Relaxed structures from a DFT study of O on As's site at the As core of the 90° Shockley partial in GaAs (F-43m)

They can include metastable forms and reference structures, such as a clean host or a free molecule. Learned potentials proposed many of the starting structures, and made any amorphous part.

The defect in the dipole's cell (As287Ga288O, charge -3), relaxed in r2SCAN:
576
Lattice="19.6274 -19.6999 0.0151 21.968 19.6999 -0.0305 0 0 16.0337" pbc="T T T"
Ga 22.708 -16.004 0.011
As 22.614 -13.546 0.006
Ga 17.948 -12.772 0.01
As 10.973 -10.287 0.021
As 17.947 -10.298 0.007
Ga 20.269 -9.462 0.005
As 20.319 -6.999 0.006
Ga 15.704 -6.161 0
Ga 22.639 -6.161 0.001
Ga 29.509 -6.18 0.006
Ga 8.607 -6.123 0.016
As 29.573 -3.75 0.007
As 8.518 -3.663 0.018
As 22.763 -3.703 0.002
As 36.257 -3.731 0.03
Ga 3.827 -2.867 0.013
Ga 18.196 -2.881 0.001
As 18.53 -0.434 0.001
As 25.355 -0.412 -0.009
Ga 1.118 0.399 0.012
As 21.13 2.864 -0.003
As 28.086 2.857 0.004
As 14.356 3.005 -0.01
Ga 23.462 3.699 -0.001
Ga 16.639 3.753 -0.002
As 30.558 6.112 0.025
As 16.709 6.188 -0.001
As 23.578 6.156 -0.003
Ga 32.914 6.909 0.009
Ga 19.004 6.996 -0.007
Ga 25.908 6.977 0.003
As 19.027 9.442 -0.008
As 25.948 9.438 -0.004
Ga 14.436 10.242 0.008
Ga 21.328 10.262 -0.011
Ga 28.276 10.26 0.005
As 14.417 12.678 0.04
As 21.295 12.711 -0.016
As 28.256 12.725 -0.009
Ga 16.688 13.526 -0.018
Ga 23.595 13.539 -0.015
As 23.498 15.991 -0.023
Ga 18.893 16.795 -0.014
Ga 31.834 -2.867 0.091
As 3.466 -0.417 0.077
Ga 7.919 0.401 0.057
Ga 30.487 3.628 0.053
As 32.292 -0.51 0.162
Ga 13.889 0.62 0.273
Ga 11.645 0.615 1.306
Ga 12.186 -6.066 1.943
As 12.25 -3.579 1.853
As 28.735 -0.456 1.948
Ga 39.266 0.387 1.945
As 10.964 2.939 1.895
Ga 8.701 7.03 1.943
As 16.941 -16.858 1.994
Ga 19.244 -16.018 2.005
As 19.15 -13.56 2.01
As 26.043 -13.498 1.987
Ga 14.444 -12.802 2.011
Ga 21.455 -12.731 2.007
As 14.46 -10.304 2.006
As 21.433 -10.273 2.007
As 28.312 -10.239 1.983
Ga 16.79 -9.463 2.013
Ga 30.624 -9.472 1.993
Ga 9.82 -9.408 2.028
Ga 23.735 -9.434 2.005
As 30.625 -7.05 1.993
As 16.84 -6.988 2.019
As 23.773 -6.983 2.004
As 9.837 -6.91 2.016
Ga 19.177 -6.168 2.013
Ga 26.08 -6.164 1.996
As 5.043 -3.669 2.026
As 19.307 -3.706 2.021
As 26.173 -3.714 1.996
Ga 21.646 -2.867 2.009
Ga 28.479 -2.904 1.992
Ga 14.693 -2.819 1.981
As 34.693 -0.507 1.977
As 21.921 -0.414 2.019
Ga 17.502 0.403 2.036
Ga 24.256 0.429 1.997
As 31.672 2.726 2.049
As 4.234 2.871 2
As 17.71 2.862 2.003
As 24.599 2.875 2.01
Ga 34.138 3.422 1.969
Ga 20.013 3.693 2.006
Ga 26.97 3.685 2.022
Ga 6.486 3.759 1.961
Ga 13.207 3.831 1.966
As 34.094 5.979 1.978
As 20.125 6.15 1.998
As 27.067 6.152 2.012
As 13.266 6.252 1.995
Ga 29.422 6.945 2.038
Ga 15.572 6.999 2
Ga 22.436 6.982 2.002
As 15.584 9.434 2.005
As 22.477 9.439 1.997
As 29.458 9.434 2.012
Ga 17.874 10.259 1.993
Ga 24.791 10.271 1.999
As 17.843 12.703 1.986
As 24.773 12.731 1.993
Ga 20.133 13.521 1.99
Ga 27.089 13.57 1.998
As 20.045 15.963 1.987
Ga 22.311 16.812 1.979
As 21.975 19.263 1.967
Ga 32.898 -6.199 2.061
As 32.888 -3.775 2.103
Ga 35.15 -2.873 2.05
Ga 7.361 -2.793 2.064
As 15.211 -0.405 2.063
Ga 31.094 0.29 2.111
Ga 4.66 0.423 2.065
As 7.046 -0.336 2.203
As 11.754 -0.362 3.634
Ga 35.983 0.347 3.814
Ga 11.2 -2.756 3.913
Ga 27.675 0.387 3.938
Ga 9.851 3.813 3.925
As 9.842 6.245 3.94
As 20.419 -16.835 4.016
Ga 22.711 -16.004 4.02
As 15.677 -13.564 4.014
As 22.609 -13.55 4.014
Ga 17.99 -12.735 4.016
Ga 24.9 -12.719 4.006
As 10.986 -10.299 4.017
As 17.972 -10.273 4.014
As 24.867 -10.271 4.007
Ga 27.163 -9.462 3.994
Ga 13.306 -9.418 4.002
Ga 20.289 -9.449 4.012
As 20.334 -6.99 4.012
As 27.171 -7.031 4
As 13.33 -6.921 3.983
Ga 29.481 -6.3 3.995
Ga 22.649 -6.154 4.009
Ga 15.685 -6.126 4.022
Ga 8.684 -6.011 4.028
As 29.492 -3.893 3.977
As 36.278 -3.772 4.016
As 15.784 -3.656 4.034
As 22.772 -3.7 4.01
As 8.712 -3.499 4.033
Ga 3.804 -2.875 4.018
Ga 18.168 -2.86 4.026
Ga 25.091 -2.871 4.001
As 3.457 -0.421 4.015
As 25.355 -0.42 4
As 38.3 -0.446 4.006
Ga 1.13 0.411 3.99
Ga 14.051 0.396 4.049
As 28.141 2.823 4.018
As 35.443 2.788 3.987
As 14.276 2.873 3.956
As 21.136 2.87 4.015
As 7.567 3.004 3.993
Ga 16.573 3.683 3.998
Ga 23.468 3.704 4.013
Ga 37.737 3.672 3.978
As 16.677 6.138 4
As 30.595 6.065 4.044
As 23.586 6.166 4.008
Ga 32.946 6.891 3.985
Ga 12.134 7.036 3.998
Ga 18.977 6.964 3.998
Ga 25.918 6.995 4.009
As 19.014 9.415 3.992
As 12.132 9.462 4.001
As 25.969 9.464 4.003
Ga 14.441 10.23 4.009
Ga 21.314 10.247 3.999
Ga 28.303 10.305 4.005
As 14.429 12.657 4.019
As 21.288 12.698 3.994
As 28.314 12.789 3.998
Ga 16.708 13.496 4.005
Ga 23.584 13.533 3.993
As 23.483 15.985 3.987
Ga 18.9 16.801 3.993
Ga 31.727 -3.021 4.127
As 18.507 -0.413 4.093
Ga 20.85 0.416 4.056
Ga 30.586 3.559 4.071
Ga 8.072 0.615 4.293
As 31.24 -0.62 4.553
Ga 10.31 0.605 5.329
As 28.966 -0.59 5.764
As 34.926 -0.462 5.844
As 10.935 2.932 5.906
As 16.96 -16.839 6.032
Ga 19.261 -16.009 6.033
As 19.159 -13.549 6.027
As 26.037 -13.498 6.027
Ga 14.506 -12.732 6.019
Ga 21.463 -12.727 6.024
As 14.488 -10.257 6.007
As 21.436 -10.268 6.02
As 28.312 -10.246 5.999
Ga 30.615 -9.456 6.022
Ga 9.829 -9.424 6.024
Ga 16.817 -9.44 6.018
Ga 23.738 -9.435 6.011
As 16.863 -6.977 6.014
As 23.774 -6.984 6.014
As 30.62 -7.03 6.024
As 9.838 -6.922 6.027
Ga 32.926 -6.268 6.045
Ga 19.198 -6.16 6.018
Ga 26.083 -6.178 6.009
Ga 12.183 -6.07 6.008
As 5.014 -3.694 6.018
As 19.332 -3.703 6.017
As 26.172 -3.732 6.008
As 12.236 -3.577 6.006
Ga 28.483 -2.984 5.968
Ga 21.673 -2.866 6.022
Ga 35.128 -2.924 5.989
Ga 7.318 -2.81 6.016
As 22.002 -0.418 6.036
Ga 24.336 0.428 6.03
Ga 39.376 0.418 6.001
As 4.218 2.876 6.02
As 17.681 2.864 6.013
As 24.618 2.88 6.013
Ga 34.258 3.649 6.009
Ga 13.225 3.725 5.97
Ga 19.996 3.691 6.01
Ga 26.983 3.689 5.995
Ga 6.484 3.759 6.022
As 34.156 6.12 6.003
As 13.251 6.176 5.989
As 20.112 6.151 6.009
As 27.077 6.156 6.008
Ga 8.703 7.016 5.963
Ga 15.552 6.968 6.002
Ga 22.425 6.979 6.005
Ga 29.429 6.959 6.017
As 15.578 9.406 6.007
As 22.469 9.435 6.005
As 29.46 9.441 6.008
Ga 17.877 10.222 6.001
Ga 24.782 10.265 6.002
As 17.86 12.658 5.993
As 24.759 12.721 5.999
Ga 20.139 13.517 6.001
Ga 27.073 13.553 5.994
As 20.055 15.965 5.993
Ga 22.325 16.816 6
As 22.071 19.278 6.01
As 32.906 -3.845 6.077
Ga 14.645 -2.79 6.061
As 6.753 -0.399 6.097
Ga 4.466 0.412 6.064
Ga 17.312 0.416 6.083
As 31.923 2.787 6.083
As 14.921 -0.335 6.203
Ga 32.657 0.392 6.255
As 10.204 -0.388 7.637
Ga 10.825 -2.779 7.913
Ga 27.997 0.408 7.946
Ga 35.974 0.359 7.866
Ga 9.865 3.782 7.927
Ga 22.705 -16.001 8.041
As 15.672 -13.56 8.035
As 22.615 -13.541 8.032
Ga 17.988 -12.731 8.035
Ga 24.897 -12.672 8.021
As 10.988 -10.284 8.039
As 17.971 -10.265 8.03
As 24.882 -10.228 8.019
Ga 13.318 -9.443 8.019
Ga 20.291 -9.441 8.027
Ga 27.187 -9.417 8.004
As 13.362 -6.962 7.993
As 20.34 -6.98 8.028
As 27.22 -6.972 8.015
Ga 15.71 -6.154 8.021
Ga 29.528 -6.172 8.027
Ga 8.607 -6.124 8.03
Ga 22.662 -6.147 8.025
As 36.279 -3.808 7.967
As 8.517 -3.664 8.034
As 15.839 -3.694 8.016
As 22.802 -3.687 8.026
As 29.594 -3.722 8.019
Ga 3.829 -2.866 8.041
Ga 18.2 -2.875 8.023
Ga 25.136 -2.851 8.021
As 38.277 -0.451 7.988
As 18.535 -0.428 8.022
As 25.564 -0.413 7.969
Ga 20.861 0.416 8.013
As 35.435 2.792 8.027
As 7.623 2.884 8.002
As 21.13 2.87 8.012
As 28.192 2.86 7.974
As 14.35 3.005 8.008
Ga 30.603 3.61 8.031
Ga 23.463 3.704 8.006
Ga 37.742 3.672 8.025
Ga 16.632 3.758 8.016
As 30.601 6.1 8.013
As 9.835 6.218 7.963
As 16.703 6.194 8.015
As 23.576 6.161 8.009
Ga 32.951 6.911 8.018
Ga 12.132 7.003 7.992
Ga 18.997 7 8.016
Ga 25.907 6.98 8.005
As 12.132 9.435 8.003
As 19.022 9.445 8.019
As 25.948 9.441 8.006
Ga 14.441 10.205 8.015
Ga 21.323 10.264 8.01
Ga 28.275 10.265 8.008
As 14.431 12.631 8.03
As 21.294 12.712 8.011
As 28.254 12.729 8.002
Ga 16.714 13.463 7.989
Ga 23.594 13.543 8.008
As 23.5 15.994 8.009
Ga 18.891 16.789 7.989
As 20.416 -16.835 8.051
Ga 31.922 -3.023 8.139
As 3.475 -0.415 8.124
Ga 1.133 0.409 8.092
Ga 7.913 0.4 8.077
Ga 13.882 0.621 8.291
As 32.531 -0.65 8.513
Ga 11.64 0.614 9.324
As 34.743 -0.626 9.728
As 12.249 -3.577 9.87
As 10.963 2.938 9.913
As 19.147 -13.561 10.041
As 26.045 -13.494 10.009
Ga 14.451 -12.796 10.045
Ga 21.456 -12.727 10.036
As 14.463 -10.3 10.032
As 21.441 -10.267 10.03
As 28.311 -10.233 10.007
Ga 16.794 -9.46 10.037
Ga 30.616 -9.462 10.021
Ga 9.823 -9.406 10.04
Ga 23.746 -9.422 10.029
As 16.846 -6.985 10.039
As 23.797 -6.969 10.028
As 30.618 -7.033 10.031
As 9.838 -6.909 10.031
Ga 19.184 -6.164 10.032
Ga 12.187 -6.064 9.962
Ga 26.11 -6.14 10.024
As 5.045 -3.672 10.048
As 19.321 -3.701 10.037
As 26.235 -3.685 10.028
Ga 35.167 -3.026 9.969
Ga 21.665 -2.86 10.023
Ga 28.559 -2.876 10.046
Ga 14.69 -2.817 9.998
As 21.987 -0.411 10.01
As 28.935 -0.431 10.042
Ga 17.496 0.408 10.048
Ga 24.358 0.421 9.97
As 4.239 2.873 10.025
As 17.708 2.868 10.018
As 24.622 2.874 9.996
Ga 20.011 3.699 10.02
Ga 26.99 3.677 9.991
Ga 6.488 3.763 9.982
Ga 13.205 3.83 9.986
As 34.098 6.002 10.026
As 27.077 6.148 9.998
As 20.123 6.155 10.017
As 13.266 6.25 10.016
Ga 8.701 7.034 9.965
Ga 15.573 6.998 10.022
Ga 22.434 6.984 10.015
Ga 29.425 6.959 10.014
As 15.583 9.431 10.03
As 22.476 9.44 10.014
As 29.459 9.443 10.008
Ga 17.87 10.263 10.025
Ga 24.791 10.269 10.012
As 17.834 12.709 10.03
As 24.773 12.728 10.012
Ga 20.125 13.527 10.012
Ga 27.09 13.568 10.015
As 20.027 15.969 10.007
Ga 22.297 16.814 10.006
As 21.936 19.262 10.031
As 16.937 -16.876 10.062
Ga 19.241 -16.02 10.058
Ga 32.93 -6.321 10.073
As 32.938 -3.919 10.13
Ga 7.362 -2.794 10.084
As 15.207 -0.403 10.077
Ga 4.671 0.424 10.101
Ga 39.194 0.354 10.094
As 31.67 2.798 10.093
Ga 34.117 3.462 10.059
As 7.054 -0.337 10.228
Ga 31.275 0.37 10.312
As 11.756 -0.363 11.651
Ga 11.2 -2.756 11.931
Ga 9.855 3.816 11.944
As 20.434 -16.841 12.046
Ga 22.722 -15.995 12.044
As 15.606 -13.668 12.045
As 22.619 -13.54 12.036
Ga 17.936 -12.793 12.041
Ga 24.911 -12.697 12.028
As 10.978 -10.287 12.039
As 17.947 -10.315 12.034
As 24.891 -10.243 12.028
Ga 20.27 -9.469 12.031
Ga 13.3 -9.419 12.025
Ga 27.191 -9.411 12.018
As 20.33 -7.004 12.029
As 27.228 -6.964 12.028
As 13.328 -6.922 12.002
Ga 22.649 -6.155 12.026
Ga 29.539 -6.163 12.04
Ga 15.683 -6.128 12.04
Ga 8.684 -6.012 12.043
As 15.784 -3.657 12.048
As 22.786 -3.698 12.022
As 8.714 -3.501 12.05
Ga 3.798 -2.879 12.038
Ga 18.167 -2.86 12.035
Ga 25.112 -2.859 12.022
As 37.902 -0.471 11.993
As 3.451 -0.425 12.041
As 25.403 -0.409 12.001
Ga 1.119 0.398 12.03
Ga 20.864 0.414 12.037
Ga 27.734 0.43 11.995
As 14.279 2.873 11.973
As 21.144 2.868 12.017
As 28.1 2.872 12.021
As 7.574 3.005 12.01
Ga 37.64 3.528 12.039
Ga 16.575 3.687 12.017
Ga 23.479 3.699 12.009
As 16.678 6.142 12.023
As 30.561 6.134 12.038
As 9.846 6.249 11.958
As 23.592 6.161 12.012
Ga 32.922 6.91 12.016
Ga 12.136 7.041 12.017
Ga 18.978 6.969 12.021
Ga 25.924 6.986 12.01
As 19.011 9.422 12.021
As 12.136 9.467 12.02
As 25.972 9.456 12.011
Ga 14.448 10.22 12.045
Ga 21.313 10.25 12.017
Ga 28.304 10.299 12.015
As 21.282 12.7 12.014
As 28.316 12.783 12.011
Ga 16.683 13.542 12.04
Ga 23.582 13.529 12.012
As 23.476 15.979 12.007
Ga 18.886 16.857 12
As 29.63 -3.717 12.052
As 36.254 -3.705 12.055
Ga 31.94 -2.92 12.125
As 18.515 -0.413 12.091
Ga 14.053 0.396 12.064
As 35.252 2.609 12.11
Ga 30.492 3.663 12.084
As 14.435 12.642 12.071
As 32.369 -0.503 12.307
Ga 8.084 0.617 12.311
Ga 34.895 0.093 12.357
Ga 10.319 0.608 13.348
Ga 39.196 0.322 13.927
As 10.941 2.935 13.924
As 16.94 -16.905 14.044
Ga 19.237 -16.033 14.04
As 19.138 -13.574 14.042
As 26.049 -13.487 14.043
Ga 14.434 -12.805 14.04
Ga 21.447 -12.735 14.038
As 14.456 -10.309 14.023
As 21.43 -10.275 14.036
As 28.331 -10.221 14.016
Ga 16.787 -9.475 14.033
Ga 9.82 -9.415 14.045
Ga 23.736 -9.428 14.026
Ga 30.633 -9.414 14.034
As 16.847 -7.003 14.027
As 23.78 -6.975 14.03
As 30.657 -6.978 14.045
As 9.836 -6.917 14.045
Ga 19.181 -6.176 14.029
Ga 12.182 -6.069 14.025
Ga 26.09 -6.145 14.027
As 5.018 -3.702 14.031
As 19.318 -3.716 14.025
As 26.201 -3.696 14.028
As 12.238 -3.577 14.022
Ga 21.658 -2.875 14.023
Ga 28.514 -2.873 14.041
Ga 7.32 -2.813 14.031
As 21.973 -0.425 14.027
As 28.79 -0.432 13.998
Ga 24.293 0.429 14.008
As 4.236 2.879 14.034
As 17.689 2.862 14.026
As 24.598 2.878 14.024
Ga 34.027 3.537 14.049
Ga 13.23 3.727 13.986
Ga 20.007 3.684 14.02
Ga 26.952 3.703 14.029
Ga 6.497 3.769 14.037
As 34.064 6.044 14.03
As 20.12 6.145 14.022
As 13.256 6.177 14.004
As 27.063 6.166 14.026
Ga 8.714 7.035 13.978
Ga 15.556 6.973 14.028
Ga 22.435 6.971 14.019
Ga 29.41 6.974 14.046
As 15.579 9.412 14.044
As 22.474 9.428 14.018
As 29.452 9.452 14.029
Ga 17.869 10.247 14.023
Ga 24.789 10.255 14.017
As 17.84 12.693 14.023
As 24.763 12.712 14.013
Ga 20.127 13.528 14.015
Ga 27.077 13.544 14.01
As 20.028 15.969 14.002
Ga 22.301 16.814 14.009
As 21.968 19.264 13.995
Ga 32.963 -6.178 14.081
As 32.979 -3.74 14.143
Ga 14.647 -2.79 14.075
Ga 35.201 -2.732 14.084
O 35.248 -0.79 14.114
As 6.764 -0.402 14.11
Ga 4.482 0.413 14.073
Ga 17.322 0.414 14.09
As 31.608 2.767 14.084
As 14.928 -0.336 14.216
Ga 31.143 0.298 14.251
As 10.21 -0.387 15.653
Ga 10.827 -2.779 15.929
Ga 35.709 0.068 15.853
As 35.332 2.612 15.942
Ga 9.87 3.786 15.942
As 20.422 -16.843 16.043
As 15.625 -13.632 16.04
Ga 24.895 -12.676 16.032
As 24.877 -10.234 16.031
Ga 13.306 -9.453 16.03
Ga 27.18 -9.421 16.017
As 13.357 -6.97 16.006
As 27.206 -6.982 16.027
As 15.836 -3.7 16.03
Ga 25.084 -2.863 16.026
As 38.158 -0.477 15.974
Ga 20.852 0.413 16.021
Ga 27.687 0.415 15.984
As 7.629 2.886 16.017
Ga 37.643 3.578 15.991
As 9.841 6.223 15.976
Ga 12.137 7.009 16.002
As 12.138 9.441 16.009
